Relaxed structures: P4/nmm BiOF(001) on F-43m ZnS(110)

3 cells of BiOF(001) on 2 of ZnS(110), with [100] along [1-10]; the film is strained by +1.8% and −4.0% in the plane and +1.5% along its normal. The learned potential PET-MAD placed the film on the substrate, for up to three pairs of terminations. DFT then relaxed up to 6 Å on each side of the interface, with the rest of the substrate held and the rest of the film rigid, and the same atoms of each slab alone.

The interface (18 Bi, 18 F, 18 O, 20 S and 20 Zn atoms), relaxed in r2SCAN+rVV10:
94
Lattice="3.7975 0 0 0 10.7409 0 0 0 50.4" pbc="T T F"
S 3.796 4.121 7.097
S 3.796 9.491 7.097
Zn 1.896 3.067 7.662
Zn 1.896 8.438 7.662
Zn 0.002 5.366 9.037
Zn 0.002 10.737 9.037
S 1.9 1.343 9.139
S 1.9 6.714 9.139
Zn 1.9 2.696 11.045
S 0.001 4.047 10.996
Zn 1.9 8.066 11.045
S 0.001 9.418 10.996
Zn 0 0 12.916
S 1.899 1.343 12.916
Zn 0 5.37 12.916
S 1.899 6.713 12.916
Zn 1.899 2.685 14.815
S 0 4.028 14.815
Zn 1.899 8.056 14.815
S 0 9.398 14.815
Zn 0 0 16.713
S 1.899 1.343 16.713
Zn 0 5.37 16.713
S 1.899 6.713 16.713
Zn 1.899 2.685 18.612
S 0 4.028 18.612
Zn 1.899 8.056 18.612
S 0 9.398 18.612
Zn 0 0.031 20.493
S 1.899 1.369 20.521
Zn 0 5.327 20.542
S 1.899 6.671 20.48
Zn 1.899 8.075 22.319
S 0 9.389 22.353
Zn 1.899 2.642 22.484
S 0 4.001 22.486
Zn 0.002 5.628 24.116
Zn 3.797 0.045 24.177
S 1.901 6.85 24.249
S 1.899 1.3 24.361
F 0.001 9.779 26.087
F 3.791 5.265 26.205
F 0.001 2.158 26.733
Bi 1.859 0.469 27.31
Bi 1.861 3.906 27.273
Bi 1.865 7.588 27.26
O 3.766 7.562 28.421
O 1.872 5.772 28.499
O 3.774 3.977 28.613
O 1.871 9.331 28.611
O 3.774 0.387 28.659
O 1.874 2.201 28.746
Bi 3.763 2.194 29.936
Bi 3.733 5.771 29.875
Bi 3.75 9.34 29.91
F 1.908 7.492 30.702
F 1.913 0.251 30.807
F 1.92 4.172 30.767
F 3.786 2.186 32.678
F 3.786 5.766 32.678
F 3.786 9.347 32.678
Bi 1.883 0.394 33.534
Bi 1.883 3.975 33.534
Bi 1.883 7.555 33.534
O 3.783 0.396 34.82
O 3.783 3.976 34.82
O 3.783 7.556 34.82
O 1.884 2.185 34.882
O 1.884 5.766 34.882
O 1.884 9.346 34.882
Bi 3.783 2.185 36.168
Bi 3.783 5.765 36.168
Bi 3.783 9.345 36.168
F 1.885 0.392 37.022
F 1.885 3.973 37.022
F 1.885 7.553 37.022
F 0.053 2.187 38.939
F 0.053 5.767 38.939
F 0.053 9.347 38.939
Bi 1.747 0.397 39.819
Bi 1.747 3.977 39.819
Bi 1.747 7.557 39.819
O 3.704 0.395 41.089
O 3.704 3.975 41.089
O 3.704 7.556 41.089
O 1.802 2.186 41.164
O 1.802 5.766 41.164
O 1.802 9.347 41.164
Bi 3.585 2.183 42.449
Bi 3.585 5.764 42.449
Bi 3.585 9.344 42.449
F 2.072 0.404 43.284
F 2.072 3.984 43.284
F 2.072 7.565 43.284

The strained slab of P4/nmm BiOF(001) alone (18 Bi, 18 F and 18 O atoms), relaxed in r2SCAN+rVV10:
54
Lattice="3.7975 0 0 0 10.7409 0 0 0 30.24" pbc="T T F"
F 0.181 2.171 6.719
F 0.18 5.751 6.72
F 0.18 9.331 6.719
Bi 1.721 0.379 7.535
Bi 1.722 3.96 7.535
Bi 1.721 7.54 7.535
O 3.733 0.38 8.815
O 3.734 3.96 8.814
O 3.733 7.541 8.814
O 1.838 2.17 8.884
O 1.838 5.75 8.883
O 1.837 9.33 8.884
Bi 3.676 2.17 10.159
Bi 3.677 5.75 10.158
Bi 3.676 9.331 10.159
F 1.971 0.38 11.021
F 1.972 3.96 11.022
F 1.972 7.54 11.023
F 0.008 2.168 12.949
F 0.008 5.748 12.949
F 0.008 9.328 12.949
Bi 1.903 0.376 13.805
Bi 1.903 3.956 13.805
Bi 1.903 7.536 13.805
O 0.005 0.377 15.091
O 0.005 3.957 15.091
O 0.005 7.538 15.091
O 1.904 2.167 15.153
O 1.904 5.747 15.153
O 1.904 9.327 15.153
Bi 0.005 2.166 16.439
Bi 0.005 5.747 16.439
Bi 0.005 9.327 16.439
F 1.905 0.374 17.293
F 1.905 3.954 17.293
F 1.905 7.535 17.293
F 0.073 2.168 19.21
F 0.073 5.748 19.21
F 0.073 9.329 19.21
Bi 1.766 0.378 20.09
Bi 1.766 3.958 20.09
Bi 1.766 7.539 20.09
O 3.724 0.376 21.36
O 1.821 2.167 21.435
O 3.724 3.957 21.36
O 1.821 5.748 21.435
O 3.724 7.537 21.36
O 1.821 9.328 21.435
Bi 3.605 2.165 22.719
Bi 3.605 5.745 22.719
Bi 3.605 9.325 22.719
F 2.091 0.385 23.555
F 2.091 3.966 23.555
F 2.091 7.546 23.555
